Relaxed crystal structures

V2Mo3O14 (P3), relaxed in r2SCAN+rVV10:
{"group": "P3", "cell": {"a": 9.052, "c": 4.083}, "sites": [["Mo", "3d", 0.2343, 0.0015, 0.5], ["V", "1b", "1/3", "2/3", 0.5053], ["V", "1c", "2/3", "1/3", 0.5135], ["O", "3d", 0.2331, -0.0009, 0.9159], ["O", "1b", "1/3", "2/3", 0.8944], ["O", "1c", "2/3", "1/3", 0.9023], ["O", "3d", 0.8408, 0.0073, 0.424], ["O", "3d", 0.4657, 0.1567, 0.4149], ["O", "3d", 0.1845, 0.4529, 0.4063]]}

V2Mo3O14 (C2), relaxed in r2SCAN+rVV10:
{"group": "C2", "cell": {"a": 12.927, "b": 7.478, "c": 6.972, "beta": 127.77}, "sites": [["Mo", "2a", 0, 0.538, 0], ["Mo", "4c", 0.2264, 0.2759, -0.0344], ["V", "4c", 0.3133, 0.4743, 0.4459], ["O", "4c", 0.4073, 0.4663, 0.7315], ["O", "4c", 0.1462, 0.4793, 0.3244], ["O", "4c", 0.3397, 0.6706, 0.3345], ["O", "4c", 0.3351, 0.2901, 0.3178], ["O", "4c", 0.2636, 0.4914, -0.0654], ["O", "4c", 0.0871, 0.6785, -0.0524], ["O", "4c", 0.0817, 0.3139, -0.0758]]}

V2Mo2O11 (P1), relaxed in r2SCAN+rVV10:
{"group": "P1", "cell": {"a": 13.193, "b": 3.72, "c": 4.071, "alpha": 89.39, "beta": 90.08, "gamma": 98.12}, "sites": [["V", "1a", 0.088, 0.054, 0.609], ["V", "1a", 0.9164, 0.4655, 0.4036], ["Mo", "1a", 0.3612, 0.2624, 0.5925], ["Mo", "1a", 0.6443, 0.4012, 0.5924], ["O", "1a", 0.0895, 0.0523, 0.9971], ["O", "1a", 0.0617, 0.5423, 0.5169], ["O", "1a", 0.2193, 0.1271, 0.5094], ["O", "1a", 0.3615, 0.2425, 1.0106], ["O", "1a", 0.3593, 0.7262, 0.5059], ["O", "1a", 0.5023, 0.2718, 0.5128], ["O", "1a", 0.6431, 0.3791, 1.0109], ["O", "1a", 0.6448, 0.8668, 0.5065], ["O", "1a", 0.785, 0.4106, 0.509], ["O", "1a", 0.9138, 0.4684, 0.0155], ["O", "1a", 0.9419, 0.9825, 0.4947]]}

KVMoO6 (R3m), relaxed in r2SCAN+rVV10:
{"group": "R3m", "cell": {"a": 5.429, "c": 13.499}, "sites": [["K", "3a", 0, 0, 0.243], ["V", "3a", 0, 0, 0.0084], ["Mo", "3a", 0, 0, 0.5033], ["O", "9b", 0.1618, 0.8382, 0.0641], ["O", "9b", 0.8328, 0.1672, 0.897]]}

KVMoO6 (Cm), relaxed in r2SCAN+rVV10:
{"group": "Im", "cell": {"a": 5.382, "b": 5.354, "c": 8.02, "beta": 91.11}, "sites": [["K", "2a", 0.475, 0, 0.262], ["V", "2a", -0.0503, 0, 0.031], ["Mo", "2a", -0.0411, 0, 0.5246], ["O", "2a", -0.0161, 0, 0.2374], ["O", "2a", -0.0057, 0, 0.74], ["O", "4b", 0.2481, 0.2468, -0.0038], ["O", "4b", 0.7504, 0.2463, -0.0033]]}

KVMoO6 (Cm), relaxed in r2SCAN+rVV10:
{"group": "Cm", "cell": {"a": 9.168, "b": 5.786, "c": 6.556, "beta": 132.25}, "sites": [["K", "2a", 0, 0, 0], ["V", "2a", 0.2669, 0, 0.6816], ["Mo", "2a", 0.7815, 0, 0.2895], ["O", "2a", 0.0548, 0, 0.6377], ["O", "2a", 0.4909, 0, 0.0247], ["O", "4b", 0.2541, 0.2374, 0.5231], ["O", "4b", 0.3017, 0.2728, 0.145]]}

NaVMoO6 (P1), relaxed in r2SCAN+rVV10:
{"group": "P1", "cell": {"a": 5.244, "b": 5.238, "c": 5.282, "alpha": 116.14, "beta": 118.14, "gamma": 93.64}, "sites": [["Na", "1a", 0, 0, 0], ["V", "1a", 0.7368, 0.267, 0.5063], ["Mo", "1a", 0.2412, 0.75, 0.5093], ["O", "1a", 0.5211, 0.9278, 0.9399], ["O", "1a", 0.4304, 0.9586, 0.4018], ["O", "1a", 0.5056, 0.4575, 0.4001], ["O", "1a", 0.9325, 0.461, 0.9268], ["O", "1a", 1.0249, 0.398, 0.4443], ["O", "1a", 0.9744, 0.933, 0.5139]]}

NaVMoO6 (P1), relaxed in r2SCAN+rVV10:
{"group": "P1", "cell": {"a": 5.234, "b": 5.328, "c": 7.692, "alpha": 89.14, "beta": 88.78, "gamma": 85.46}, "sites": [["Na", "1a", 0, 0, 0], ["Na", "1a", 0.4962, 0.4353, 0.5036], ["V", "1a", 0.5007, 0.97, 0.2712], ["V", "1a", 0.993, 0.4866, 0.7708], ["Mo", "1a", 0.0045, 0.4773, 0.2591], ["Mo", "1a", 0.5144, 0.9673, 0.7601], ["O", "1a", 0.0479, 0.4492, 0.4832], ["O", "1a", 0.1843, 0.7206, 0.7722], ["O", "1a", 0.1858, 0.7278, 0.2062], ["O", "1a", 0.2439, 0.2102, 0.1969], ["O", "1a", 0.2445, 0.2163, 0.7625], ["O", "1a", 0.4167, 0.9627, 0.4812], ["O", "1a", 0.55, 0.9291, 0.9842], ["O", "1a", 0.679, 0.6527, 0.2667], ["O", "1a", 0.6929, 0.6566, 0.6964], ["O", "1a", 0.7433, 0.1536, 0.267], ["O", "1a", 0.7584, 0.1607, 0.7083], ["O", "1a", 0.9135, 0.4497, 0.9803]]}

KNaV2Mo2O12 (P1), relaxed in r2SCAN+rVV10:
{"group": "P1", "cell": {"a": 5.449, "b": 5.439, "c": 7.795, "alpha": 89.09, "beta": 89.21, "gamma": 82.77}, "sites": [["Na", "1a", 0.0192, -0.0095, 0.0065], ["K", "1a", 0.4854, 0.4594, 0.4974], ["V", "1a", 0.5197, 0.9767, 0.2643], ["V", "1a", 1.0095, 0.4859, 0.77], ["Mo", "1a", 0.0014, 0.478, 0.2592], ["Mo", "1a", 0.5103, 0.9712, 0.7659], ["O", "1a", -0.0201, 0.4517, 0.483], ["O", "1a", 0.1903, 0.7062, 0.7527], ["O", "1a", 0.1888, 0.7094, 0.2352], ["O", "1a", 0.234, 0.1993, 0.2258], ["O", "1a", 0.2298, 0.2047, 0.7285], ["O", "1a", 0.4853, 0.9537, 0.4781], ["O", "1a", 0.4737, 0.9453, 0.9877], ["O", "1a", 0.6912, 0.6699, 0.2255], ["O", "1a", 0.703, 0.666, 0.7311], ["O", "1a", 0.736, 0.1614, 0.2376], ["O", "1a", 0.7409, 0.1599, 0.7502], ["O", "1a", 0.9754, 0.4447, 0.9815]]}

NaLiV2Mo2O12 (P1), relaxed in r2SCAN+rVV10:
{"group": "P1", "cell": {"a": 5.243, "b": 5.531, "c": 7.124, "alpha": 89.77, "beta": 90, "gamma": 90.49}, "sites": [["Na", "1a", -0.0091, 0.0049, -0.0169], ["Li", "1a", 0.4395, 0.5576, 0.4882], ["V", "1a", 0.4883, 0.9989, 0.2348], ["V", "1a", 0.9712, 0.5001, 0.7309], ["Mo", "1a", -0.0316, 0.4885, 0.2332], ["Mo", "1a", 0.4938, 0.9933, 0.7318], ["O", "1a", 0.078, 0.4452, 0.4854], ["O", "1a", 0.171, 0.7272, 0.7747], ["O", "1a", 0.1719, 0.7317, 0.1876], ["O", "1a", 0.2829, 0.2204, 0.199], ["O", "1a", 0.2833, 0.2282, 0.7698], ["O", "1a", 0.4053, 0.9166, 0.4812], ["O", "1a", 0.5531, 0.9133, 0.9851], ["O", "1a", 0.6794, 0.6298, 0.2805], ["O", "1a", 0.6925, 0.6355, 0.6894], ["O", "1a", 0.7649, 0.1403, 0.2729], ["O", "1a", 0.7783, 0.1464, 0.6882], ["O", "1a", 0.9147, 0.4098, 0.9803]]}

NaLiV2Mo2O12 (P-1), relaxed in r2SCAN+rVV10:
{"group": "P-1", "cell": {"a": 5.032, "b": 6.938, "c": 7.143, "alpha": 66.8, "beta": 70.06, "gamma": 79.56}, "sites": [["Li", "1a", 0, 0, 0], ["Na", "1f", 0.5, 0, 0.5], ["V", "2i", 0.0399, 0.3509, 0.2263], ["Mo", "2i", 0.4507, 0.6476, 0.2627], ["O", "2i", 0.0284, 0.882, 0.7353], ["O", "2i", 0.1804, 0.729, 0.1474], ["O", "2i", 0.2436, 0.4506, 0.9317], ["O", "2i", 0.2608, 0.5747, 0.5604], ["O", "2i", 0.3032, 0.3238, 0.329], ["O", "2i", 0.409, 0.1224, 0.7897]]}

NaLiV2Mo2O12 (Cm), relaxed in r2SCAN+rVV10:
{"group": "Cm", "cell": {"a": 9.327, "b": 3.63, "c": 13.731, "beta": 111.9}, "sites": [["Li", "2a", 0.0044, 0, 0.001], ["Na", "2a", 0.0141, 0, 0.503], ["V", "2a", 0.2096, 0, 0.3302], ["V", "2a", 0.2106, 0, 0.8483], ["Mo", "2a", 0.8357, 0, 0.1814], ["Mo", "2a", 0.8421, 0, 0.7028], ["O", "2a", 0.0405, 0, 0.3446], ["O", "2a", 0.331, 0, 0.225], ["O", "2a", 0.3399, 0, 0.4478], ["O", "2a", 0.6801, 0, 0.0659], ["O", "2a", 0.7184, 0, 0.2888], ["O", "2a", 0.9933, 0, 0.1435], ["O", "2a", 0.0461, 0, 0.8703], ["O", "2a", 0.3364, 0, 0.7446], ["O", "2a", 0.351, 0, 0.9612], ["O", "2a", 0.6929, 0, 0.5835], ["O", "2a", 0.7191, 0, 0.8059], ["O", "2a", 1.0049, 0, 0.6709]]}

NaLiV2Mo2O12 (R3), relaxed in r2SCAN+rVV10:
{"group": "R3", "cell": {"a": 5.161, "c": 26.608}, "sites": [["Li", "3a", 0, 0, 0.1341], ["Na", "3a", 0, 0, 0.6229], ["Mo", "3a", 0, 0, 0.9977], ["Mo", "3a", 0, 0, 0.4947], ["V", "3a", 0, 0, 0.2479], ["V", "3a", 0, 0, 0.7489], ["O", "9b", 0.9141, 0.6611, 0.027], ["O", "9b", 0.9105, 0.6621, 0.5252], ["O", "9b", 0.33, 0.0948, 0.2758], ["O", "9b", 0.322, 0.0528, 0.7764]]}
